Relaxed structures from a DFT study of a Si dangling bond (backed by three N) near the interface of SiO2 on Si3N4 (model 2)

They can include metastable forms and reference structures, such as a clean host or a free molecule. Learned potentials proposed many of the starting structures, and made any amorphous part.

A periodic cell (H16N81O72Si94, charge +1), relaxed in HSE06:
263
Lattice="11.3 0 0 0 11.3 0 -0.2279 0.9257 25.4412" pbc="T T T"
Si 10.087 3.701 0.023
O 3.106 3.375 0.147
O 10.482 9.257 0.146
Si 1.507 0.649 0.16
O 9.859 2.099 0.193
H 6.319 4.995 0.353
H 2.428 9.179 0.677
N 7.228 5.15 0.771
O 10.665 6.529 0.825
N 2.081 5.807 0.851
H 7.606 8.975 0.865
O 2.903 0.914 0.994
Si 8.697 1.24 0.952
H 2.623 6.616 1.128
N 6.982 8.27 1.217
N 0.32 0.152 1.276
Si 0.234 9.698 1.305
N 7.345 2.316 1.41
Si 3.091 2.455 1.481
N 1.843 9.107 1.501
N 9.58 4.209 1.591
Si 7.311 6.608 1.652
Si 7.881 3.936 1.808
H 5.665 0.409 1.977
N 1.574 2.981 2.234
Si 1.721 4.798 2.191
Si 10.187 5.73 2.171
Si 5.999 1.77 2.432
N 4.486 2.713 2.501
N 5.875 6.664 2.546
Si 5.889 8.349 2.534
N 9.179 0.765 2.598
N 8.731 6.502 2.747
Si 10.806 0.166 2.798
N 4.337 8.924 2.921
N 10.821 9.745 2.859
N 0.37 5.541 3.037
Si 2.694 9.32 2.998
H 5.332 6.019 3.082
H 2.774 0.374 3.238
H 10.122 9.111 3.211
N 7.481 4.254 3.502
N 2.765 4.879 3.557
N 2.829 10.862 3.827
Si 1.111 2.443 3.895
Si 3.786 3.519 3.931
N 6.764 1.748 4.029
N 0.259 0.935 4.146
Si 8.409 1.251 4.058
N 6.486 8.936 4.107
Si 8.165 5.673 4.159
N 1.976 8.288 4.175
H 1.002 8.559 4.284
Si 1.24 5.083 4.471
N 2.667 2.4 4.607
Si 4.82 8.804 4.594
Si 6.685 3.366 4.736
N 0.369 3.643 4.904
N 9.226 2.459 5.021
N 5.036 3.783 5.073
N 9.576 5.472 5.187
N 7.037 6.42 5.241
N 4.267 7.219 5.181
Si 7.322 8.124 5.336
Si 2.605 7.423 5.487
N 9.008 8.243 5.537
Si 3.363 11.151 5.453
N 8.648 11.287 5.487
Si 10.109 3.877 5.595
Si 0.461 0.278 5.795
N 1.784 5.916 5.795
N 4.254 9.782 5.852
N 11.213 9.924 5.938
Si 5.54 6.708 6.144
Si 9.508 9.793 6.054
N 4.298 1.119 6.214
Si 9.315 1.427 6.333
Si 2.859 2.039 6.255
N 7.358 3.807 6.272
N 2.005 0.5 6.363
Si 9.587 6.779 6.375
N 6.253 8.231 6.714
Si 4.866 3.876 6.829
N 10.832 1.186 6.946
N 11.043 7.209 7.132
N 2.091 8.031 7.051
Si 0.551 8.798 7.143
N 3.203 3.481 7.17
Si 5.281 9.542 7.237
Si 7.227 5.198 7.345
N 5.476 5.47 7.304
Si 1.296 6.456 7.319
Si 7.697 11.21 7.277
N 10.166 3.796 7.404
N 6.1 11.041 7.526
N 8.206 1.478 7.621
N 8.606 6.182 7.647
N 8.77 9.99 7.592
Si 5.008 1.09 7.753
N 5.631 2.66 7.838
Si 7.291 2.88 7.761
Si 10.889 2.409 8.162
H 8.802 9.342 8.361
Si 2.396 3.814 8.632
Si 9.286 4.845 8.578
N 0.121 9.514 8.59
H 11.174 10.492 8.565
N 1.166 2.668 8.655
N 1.846 5.492 8.665
N 4.583 9.366 8.734
N 7.715 4.17 8.75
H 4.123 8.471 8.964
N 4.25 0.805 9.286
N 10.383 1.948 9.812
N 10.116 5.249 10.007
Si 4.48 10.526 9.959
N 3.241 3.44 10.15
Si 2.218 6.415 10.068
N 3.706 7.284 10.067
Si 0.03 8.826 10.143
Si 0.739 2.178 10.267
H 4.577 6.843 10.325
N 1.368 7.842 10.408
Si 3.579 1.782 10.537
H 7.073 8.396 10.528
N 9.765 8.115 10.563
N 1.96 1.158 10.807
N 3.074 10.076 10.928
Si 9.651 6.516 11.054
Si 2.894 8.407 11.121
N 0.228 10.194 11.113
N 5.758 10.723 11.115
N 7.843 1.576 11.152
Si 9.495 2.008 11.344
H 7.235 2.369 11.327
N 0.73 3.534 11.271
Si 8.269 8.67 11.323
N 8.596 10.354 11.281
Si 2.312 3.993 11.53
Si 10.713 4.514 11.515
Si 1.709 10.964 11.545
N 2.258 5.638 11.592
O 8.071 6.319 11.575
Si 7.291 11.358 11.677
Si 10.123 10.653 11.939
N 4.437 1.622 12.1
N 9.516 3.513 12.168
N 10.73 6.048 12.333
N 10.442 0.993 12.363
O 4.638 5.377 12.419
Si 5.12 11.374 12.574
N 3.245 7.882 12.703
O 7.049 3.952 12.927
Si 3.267 6.201 12.852
O 2.7 3.396 12.963
N 8.162 8.274 13.041
Si 7.813 6.596 13.222
N 1.545 11.204 13.283
N 6.663 11.388 13.337
Si 5.745 4.771 13.424
H 3.593 8.528 13.392
O 4.071 10.532 13.445
Si 3.944 2.548 13.501
Si 8.579 3.916 13.531
N 10.253 10.161 13.575
Si -0.077 11.567 13.775
O 6.383 6.206 13.91
N 8.877 5.521 14.092
Si 10.412 6.3 14.05
O 4.968 3.587 14.234
Si 9.162 9.061 14.223
Si 2.899 11.282 14.293
O 2.886 5.774 14.363
O 3.454 1.484 14.6
O 8.771 2.833 14.724
O 10.081 7.78 14.686
O 0.322 5.725 14.943
Si 6.935 11.007 15.007
O 0.017 0.865 15.24
O 8.167 9.924 15.211
Si 1.815 5.574 15.559
O 5.61 10.335 15.677
O 2.893 10.534 15.713
O 7.157 1.103 15.832
Si 8.28 2.224 16.157
O 1.869 4.08 16.175
Si 4.26 10.153 16.538
O 2.187 6.672 16.684
Si 10.954 0.863 16.824
O 9.419 1.354 16.926
O 4.051 8.61 16.933
O 7.811 3.512 17.051
O 0.486 2.086 17.436
O 3.047 2.057 17.361
Si 1.779 3.042 17.411
O 9 5.953 17.423
O 10.662 8.074 17.538
O 0.035 10.702 17.459
Si 2.962 7.68 17.687
O 4.333 11.09 17.846
Si 7.885 4.871 17.956
O 6.397 5.545 18.079
Si 0.234 9.267 18.236
Si 10.085 6.769 18.325
O 1.789 8.686 18.311
Si 3.765 1.148 18.476
O 3.945 6.777 18.661
O 1.746 3.863 18.792
O 0.065 5.878 18.794
O 4.968 2.045 19.069
Si 5.247 5.931 19.186
O 8.465 4.532 19.424
O 2.73 0.799 19.693
Si 0.809 4.774 19.729
O 9.365 7.318 19.676
O 10.843 9.477 19.714
O 4.679 4.552 19.825
O 8.759 2.1 20.15
Si 4.943 3.055 20.332
O 10.902 3.863 20.357
O 6.004 6.706 20.404
Si 9.3 3.631 20.46
Si 9.859 8.531 20.623
O 1.868 5.417 20.778
O 6.426 11.751 20.828
Si 7.465 1.682 21.033
O 6.41 2.942 21.029
Si 2.939 1.133 21.268
O 3.726 2.575 21.323
O 8.527 9.195 21.276
O 10.778 7.962 21.83
O 3.969 11.339 21.9
O 8.865 4.006 21.966
Si 5.901 6.49 22.013
O 1.522 1.089 22.066
Si 2.651 6.025 22.08
O 4.273 6.24 22.225
O 2.097 7.538 22.178
Si 5.555 11.314 22.16
O 6.098 9.85 22.44
O 8.149 1.316 22.468
O 6.612 5.195 22.649
Si 7.518 9.1 22.557
O 1.105 9.911 22.592
O 6.875 7.612 22.721
Si 0.802 8.339 22.666
Si 0.784 11.389 23.129
Si 7.899 4.411 23.197
O 2.127 5.053 23.269
O 10.474 11.533 23.398
O 5.861 0.926 23.492
Si 7.32 1.561 23.838
O 8.381 9.802 23.777
O 7.235 3.156 23.995
O 0.547 7.949 24.2
O 8.888 5.136 24.254
Si 9.347 10.943 24.457
O 1.036 2.826 24.586
Si 1.559 4.372 24.603
O 1.483 11.608 24.592
N 0.144 5.233 25.117
N 8.234 12.179 25.159
Si 0.409 6.925 25.403

A periodic cell (H16N81O72Si94, net moment 1 μB), relaxed in HSE06:
263
Lattice="11.3 0 0 0 11.3 0 -0.2279 0.9257 25.4412" pbc="T T T"
O 9.858 2.131 0.116
O 3.109 3.386 0.14
O 10.495 9.264 0.122
Si 1.518 0.659 0.151
H 6.305 5.01 0.39
H 2.438 9.18 0.689
N 7.232 5.162 0.767
O 10.673 6.539 0.833
Si 8.712 1.28 0.915
N 2.088 5.81 0.869
H 7.618 8.981 0.927
O 2.913 0.929 0.977
H 2.619 6.623 1.161
N 6.974 8.271 1.231
N 0.33 0.156 1.252
Si 0.237 9.706 1.299
N 7.344 2.337 1.366
Si 3.098 2.465 1.482
N 1.842 9.104 1.503
N 9.583 4.221 1.566
Si 7.31 6.61 1.668
Si 7.884 3.943 1.805
H 5.664 0.429 1.921
N 1.577 2.988 2.227
Si 1.726 4.8 2.213
Si 10.186 5.733 2.177
Si 6.013 1.775 2.41
N 9.214 0.829 2.523
N 4.492 2.722 2.493
N 5.857 6.651 2.535
Si 5.876 8.338 2.553
Si 10.805 0.187 2.78
N 8.731 6.499 2.756
N 10.811 9.767 2.835
N 4.322 8.908 2.936
N 0.366 5.537 3.044
Si 2.685 9.314 3.013
H 5.353 6.01 3.112
H 10.149 9.129 3.242
H 2.697 0.375 3.283
N 7.49 4.25 3.5
N 2.758 4.873 3.58
N 2.824 10.85 3.839
Si 1.109 2.442 3.898
Si 3.795 3.513 3.939
Si 8.456 1.221 4.025
N 6.792 1.732 3.983
N 0.273 0.939 4.121
N 6.472 8.92 4.113
Si 8.165 5.666 4.177
N 1.961 8.286 4.189
H 1.006 8.601 4.342
Si 1.216 5.067 4.491
N 2.668 2.398 4.604
Si 4.813 8.8 4.614
Si 6.715 3.327 4.733
N 0.346 3.627 4.91
N 9.175 2.436 5.073
N 5.055 3.755 5.071
N 9.568 5.457 5.205
N 7.025 6.419 5.24
N 4.253 7.215 5.198
N 8.827 11.262 5.221
Si 7.315 8.126 5.351
Si 2.591 7.416 5.5
Si 3.346 11.139 5.471
Si 10.073 3.833 5.621
N 8.991 8.251 5.566
Si 0.414 0.271 5.786
N 1.76 5.911 5.805
N 4.271 9.793 5.87
N 11.186 9.908 5.939
Si 9.441 9.856 6.01
N 4.28 1.103 6.228
Si 5.535 6.708 6.157
N 1.971 0.504 6.35
Si 9.195 1.262 6.322
Si 2.846 2.028 6.255
N 7.35 3.794 6.283
Si 9.564 6.78 6.386
N 6.248 8.227 6.723
Si 4.87 3.858 6.827
N 10.762 1.156 6.931
N 2.063 8.027 7.056
Si 0.518 8.801 7.134
N 3.195 3.476 7.163
N 11.016 7.207 7.155
Si 5.335 9.583 7.242
N 5.464 5.46 7.308
Si 1.265 6.456 7.323
N 10.167 3.809 7.423
Si 7.211 5.18 7.361
N 8.79 10.049 7.598
N 6.15 11.063 7.564
Si 5.033 1.071 7.745
N 8.207 1.447 7.686
N 8.584 6.174 7.658
N 5.629 2.654 7.845
Si 7.299 2.855 7.76
Si 10.836 2.374 8.135
H 9.096 9.345 8.257
Si 7.703 11.182 8.26
N 1.131 2.651 8.629
Si 2.366 3.8 8.61
Si 9.276 4.835 8.575
N 0.128 9.514 8.602
H 11.168 10.488 8.565
N 1.821 5.481 8.665
N 4.593 9.361 8.727
N 7.706 4.155 8.761
H 4.106 8.479 8.919
N 4.24 0.804 9.286
N 10.371 1.918 9.82
Si 4.475 10.524 9.942
N 10.101 5.244 10.014
N 3.214 3.429 10.136
Si 2.206 6.404 10.06
N 3.691 7.272 10.056
Si 0.028 8.823 10.146
Si 0.728 2.17 10.239
H 4.574 6.839 10.283
N 1.359 7.832 10.416
Si 3.563 1.774 10.523
H 7.066 8.398 10.547
N 9.762 8.111 10.579
N 1.945 1.153 10.804
N 3.07 10.07 10.925
Si 9.644 6.509 11.056
Si 2.891 8.4 11.107
N 0.223 10.184 11.13
N 5.746 10.716 11.12
N 7.843 1.573 11.172
H 7.234 2.369 11.324
N 0.715 3.521 11.258
Si 8.268 8.663 11.335
N 8.598 10.342 11.332
Si 9.499 1.996 11.351
Si 2.295 3.981 11.517
Si 10.704 4.507 11.507
Si 1.706 10.959 11.54
N 2.248 5.627 11.588
O 8.063 6.313 11.586
Si 7.282 11.35 11.665
Si 10.126 10.641 11.967
N 4.421 1.618 12.097
N 9.515 3.503 12.175
N 10.722 6.038 12.338
N 10.429 0.982 12.39
O 4.638 5.371 12.411
Si 5.112 11.374 12.57
N 3.247 7.875 12.691
Si 3.264 6.194 12.835
O 7.044 3.942 12.932
O 2.687 3.395 12.958
N 8.162 8.263 13.056
Si 7.809 6.588 13.23
N 1.546 11.205 13.284
N 6.654 11.391 13.337
Si 5.739 4.764 13.419
H 3.6 8.521 13.377
Si 3.932 2.546 13.491
Si 8.577 3.908 13.528
O 4.071 10.529 13.453
N 10.273 10.146 13.604
Si -0.071 11.565 13.785
O 6.377 6.195 13.917
Si 10.405 6.29 14.049
N 8.87 5.51 14.101
O 4.956 3.584 14.23
Si 9.165 9.053 14.232
Si 2.898 11.284 14.291
O 2.886 5.774 14.354
O 3.448 1.487 14.601
O 8.771 2.827 14.726
O 10.075 7.766 14.701
O 0.318 5.718 14.945
Si 6.933 11.008 14.998
O 0.032 0.87 15.25
O 8.165 9.925 15.213
Si 1.815 5.575 15.546
O 5.613 10.334 15.678
O 2.89 10.541 15.717
O 7.157 1.099 15.837
Si 8.279 2.221 16.156
O 1.873 4.082 16.171
Si 4.26 10.157 16.531
O 2.186 6.674 16.674
Si 10.957 0.869 16.828
O 9.421 1.354 16.929
O 4.052 8.612 16.925
O 7.815 3.514 17.05
O 3.043 2.054 17.348
O 0.482 2.097 17.445
Si 1.782 3.046 17.404
O 9.005 5.963 17.418
O 10.664 8.083 17.539
O 0.039 10.711 17.47
Si 2.962 7.681 17.674
O 4.336 11.09 17.843
Si 7.891 4.877 17.947
O 6.403 5.552 18.069
Si 0.239 9.273 18.238
Si 10.094 6.773 18.321
O 1.793 8.688 18.305
Si 3.767 1.151 18.464
O 3.946 6.779 18.646
O 1.762 3.868 18.786
O 0.077 5.879 18.777
O 4.967 2.057 19.049
Si 5.251 5.941 19.174
O 8.474 4.545 19.415
O 2.733 0.806 19.681
Si 0.822 4.781 19.718
O 9.386 7.314 19.682
O 10.857 9.475 19.72
O 4.684 4.561 19.812
O 8.768 2.111 20.124
Si 4.949 3.063 20.315
O 10.913 3.867 20.339
Si 9.31 3.639 20.447
O 6.003 6.726 20.386
Si 9.871 8.53 20.63
O 1.874 5.428 20.769
O 6.433 11.762 20.8
Si 7.473 1.692 21.009
O 6.419 2.951 21
Si 2.945 1.14 21.257
O 3.734 2.582 21.307
O 8.533 9.195 21.264
O 10.783 7.97 21.845
O 8.879 4.015 21.949
O 3.98 11.347 21.879
O 1.529 1.095 22.048
Si 5.905 6.504 21.998
Si 2.655 6.032 22.078
Si 5.567 11.327 22.139
O 4.279 6.253 22.21
O 2.098 7.544 22.175
O 8.158 1.325 22.439
O 6.108 9.863 22.416
O 6.624 5.206 22.608
Si 7.526 9.111 22.55
O 1.117 9.92 22.582
O 6.876 7.625 22.709
Si 0.812 8.35 22.68
Si 0.794 11.398 23.122
Si 7.909 4.432 23.177
O 2.14 5.054 23.258
O 10.484 11.541 23.378
O 5.873 0.944 23.463
Si 7.336 1.576 23.814
O 8.39 9.817 23.759
O 7.24 3.171 23.957
O 8.889 5.179 24.222
O 0.573 7.968 24.215
Si 9.357 10.959 24.448
O 1.044 2.836 24.57
Si 1.564 4.381 24.601
O 1.504 11.622 24.573
N 0.148 5.256 25.09
N 8.249 12.201 25.128
Si 9.859 4.659 25.437
Si 0.422 6.938 25.418

A periodic cell (H16N81O72Si94, charge -1), relaxed in HSE06:
263
Lattice="11.3 0 0 0 11.3 0 -0.2279 0.9257 25.4412" pbc="T T T"
Si 10.068 3.734 0.004
O 9.838 2.131 0.121
O 3.088 3.381 0.143
O 10.474 9.26 0.125
Si 1.493 0.658 0.159
H 6.286 5.007 0.397
H 2.404 9.174 0.683
N 7.215 5.159 0.768
O 10.651 6.536 0.831
Si 8.691 1.281 0.924
N 2.068 5.808 0.872
H 7.598 8.975 0.921
O 2.888 0.929 0.983
H 2.593 6.622 1.168
N 6.951 8.267 1.219
N 0.303 0.153 1.256
Si 0.21 9.703 1.306
N 7.322 2.338 1.368
Si 3.072 2.465 1.488
N 1.812 9.097 1.501
N 9.565 4.22 1.572
Si 7.288 6.608 1.669
Si 7.865 3.943 1.81
H 5.645 0.432 1.926
N 1.548 2.99 2.225
Si 1.701 4.801 2.218
Si 10.165 5.735 2.181
Si 5.991 1.778 2.418
N 9.189 0.831 2.53
N 4.469 2.723 2.493
N 5.825 6.65 2.519
Si 5.849 8.338 2.54
Si 10.779 0.187 2.789
N 8.71 6.502 2.756
N 10.783 9.768 2.839
N 4.295 8.907 2.923
N 0.343 5.541 3.045
Si 2.658 9.312 3.009
H 5.338 6.017 3.12
H 2.624 0.374 3.272
H 10.141 9.126 3.272
N 7.474 4.253 3.5
N 2.733 4.875 3.58
N 2.791 10.853 3.821
Si 1.077 2.447 3.903
Si 3.771 3.515 3.941
Si 8.435 1.223 4.038
N 6.771 1.739 3.987
N 0.246 0.941 4.125
N 6.449 8.925 4.093
Si 8.151 5.667 4.183
N 1.935 8.284 4.184
H 0.983 8.605 4.347
Si 1.191 5.07 4.496
N 2.637 2.404 4.598
Si 4.79 8.799 4.604
Si 6.698 3.335 4.739
N 0.317 3.633 4.912
N 9.153 2.439 5.079
N 5.035 3.765 5.062
N 9.55 5.464 5.212
N 7.003 6.429 5.22
N 4.229 7.212 5.183
N 8.805 11.266 5.229
Si 7.294 8.133 5.334
Si 2.569 7.421 5.5
Si 3.315 11.145 5.453
Si 10.046 3.836 5.64
N 8.966 8.262 5.577
Si 0.382 0.273 5.798
N 1.741 5.915 5.805
N 4.229 9.791 5.846
Si 9.406 9.867 6.044
N 11.155 9.911 5.954
Si 5.516 6.713 6.144
N 4.248 1.114 6.195
N 1.944 0.504 6.342
Si 9.17 1.267 6.336
Si 2.815 2.032 6.252
N 7.337 3.813 6.28
Si 9.538 6.788 6.399
N 6.218 8.236 6.692
Si 4.842 3.866 6.819
N 10.741 1.17 6.936
N 3.169 3.484 7.148
N 2.04 8.03 7.052
Si 0.49 8.795 7.143
N 10.999 7.202 7.156
Si 5.313 9.599 7.212
N 5.442 5.469 7.296
Si 1.25 6.454 7.33
N 10.147 3.81 7.438
Si 7.188 5.188 7.373
N 6.132 11.076 7.466
N 8.76 10.083 7.628
Si 5.012 1.069 7.707
N 8.177 1.463 7.683
N 8.563 6.179 7.667
N 5.606 2.657 7.814
Si 7.275 2.868 7.76
Si 10.828 2.376 8.158
H 9.214 9.505 8.324
Si 7.638 11.205 8.259
N 1.131 2.639 8.632
Si 2.358 3.792 8.615
Si 9.251 4.835 8.596
N 0.072 9.484 8.611
H -0.031 10.488 8.621
N 1.805 5.474 8.663
N 4.607 9.37 8.707
N 7.671 4.168 8.76
H 4.139 8.478 8.907
N 4.243 0.807 9.253
N 10.386 1.907 9.834
Si 4.474 10.529 9.934
N 10.077 5.212 10.039
N 3.697 7.258 10.019
N 3.228 3.435 10.117
Si 2.209 6.391 10.06
Si 0.024 8.803 10.174
Si 0.747 2.152 10.259
H 4.574 6.819 10.259
N 1.366 7.818 10.415
Si 3.625 1.785 10.529
N 9.78 8.075 10.61
H 7.1 8.376 10.561
Si 7.399 11.321 10.568
N 1.994 1.159 10.813
N 3.073 10.052 10.87
N 7.866 1.605 11.037
N 5.826 10.747 11.021
Si 9.638 6.483 11.087
Si 2.906 8.392 11.077
N 0.243 10.192 11.112
N 8.643 10.339 11.219
N 0.734 3.52 11.262
Si 9.495 1.994 11.37
Si 8.29 8.681 11.355
H 7.191 2.224 11.468
Si 2.322 3.972 11.516
Si 10.708 4.482 11.536
Si 1.736 10.949 11.525
N 2.273 5.621 11.589
O 8.065 6.29 11.623
Si 10.121 10.667 11.931
N 4.565 1.659 12.039
N 9.53 3.482 12.23
N 10.486 0.991 12.37
O 4.669 5.389 12.414
N 10.733 6.015 12.355
Si 5.424 11.439 12.571
N 3.276 7.885 12.664
Si 3.291 6.205 12.826
O 2.757 3.367 12.93
O 7.062 3.953 12.944
N 8.17 8.277 13.069
Si 7.818 6.6 13.258
H 3.706 8.544 13.295
O 4.199 10.571 13.281
N 1.605 11.16 13.265
Si 5.758 4.772 13.432
Si 4.025 2.52 13.45
Si 8.577 3.901 13.575
N 10.278 10.141 13.556
N 6.697 11.553 13.573
Si -0.02 11.527 13.756
O 6.388 6.202 13.948
N 8.88 5.516 14.131
Si 10.411 6.299 14.061
O 4.974 3.6 14.242
Si 9.168 9.083 14.246
Si 3.037 11.242 14.181
O 2.896 5.797 14.346
O 3.503 1.462 14.545
O 10.095 7.781 14.695
O 8.73 2.832 14.789
O 0.326 5.724 14.957
Si 6.961 11.024 15.098
O 0.045 0.825 15.23
O 8.231 9.922 15.288
Si 1.828 5.586 15.535
O 3.005 10.478 15.604
O 5.71 10.235 15.831
O 7.206 1.044 16.087
Si 8.295 2.208 16.232
O 1.902 4.092 16.153
Si 4.295 10.121 16.539
O 2.18 6.669 16.686
Si 11.012 0.861 16.808
O 9.518 1.427 16.979
O 4.04 8.593 16.985
O 7.828 3.511 17.122
O 0.605 2.042 17.419
O 3.151 2.135 17.357
Si 1.841 3.06 17.384
O 8.998 5.965 17.443
O 0.068 10.702 17.475
O 10.653 8.088 17.553
Si 2.946 7.665 17.702
O 4.263 11.072 17.851
Si 7.888 4.882 17.98
O 6.398 5.56 18.093
Si 0.236 9.272 18.248
Si 10.085 6.781 18.333
O 1.775 8.661 18.347
Si 3.78 1.159 18.464
O 3.915 6.745 18.68
O 1.758 3.884 18.768
O 0.068 5.891 18.799
O 4.997 2.01 19.104
Si 5.239 5.932 19.189
O 8.463 4.574 19.462
O 2.713 0.853 19.673
Si 0.82 4.78 19.712
O 9.375 7.32 19.696
O 10.841 9.486 19.73
O 4.699 4.542 19.833
O 8.773 2.119 20.137
Si 4.959 3.046 20.341
O 10.915 3.866 20.344
O 5.982 6.729 20.403
Si 9.311 3.647 20.462
Si 9.858 8.539 20.635
O 1.873 5.416 20.774
O 6.462 11.74 20.81
Si 7.485 1.682 21.02
O 6.423 2.933 21.041
Si 2.938 1.15 21.25
O 3.733 2.587 21.334
O 8.517 9.195 21.274
O 10.767 7.981 21.855
O 3.98 11.348 21.852
O 8.89 4.007 21.974
Si 5.892 6.5 22.009
O 1.527 1.09 22.055
Si 2.643 6.024 22.083
Si 5.564 11.32 22.129
O 4.266 6.245 22.232
O 2.083 7.536 22.18
O 6.084 9.85 22.423
O 8.167 1.321 22.454
O 6.617 5.2 22.609
Si 7.508 9.107 22.557
O 1.119 9.917 22.592
O 6.864 7.619 22.726
Si 0.801 8.348 22.684
Si 0.788 11.395 23.126
Si 7.9 4.427 23.183
O 2.12 5.049 23.264
O 10.476 11.531 23.381
O 5.868 0.936 23.456
Si 7.327 1.573 23.817
O 8.37 9.819 23.765
O 7.226 3.167 23.962
O 8.868 5.181 24.234
O 0.56 7.968 24.22
Si 9.342 10.959 24.451
O 1.018 2.833 24.576
Si 1.542 4.378 24.605
O 1.49 11.623 24.58
N 0.127 5.255 25.09
N 8.234 12.199 25.135
Si 0.403 6.936 25.421
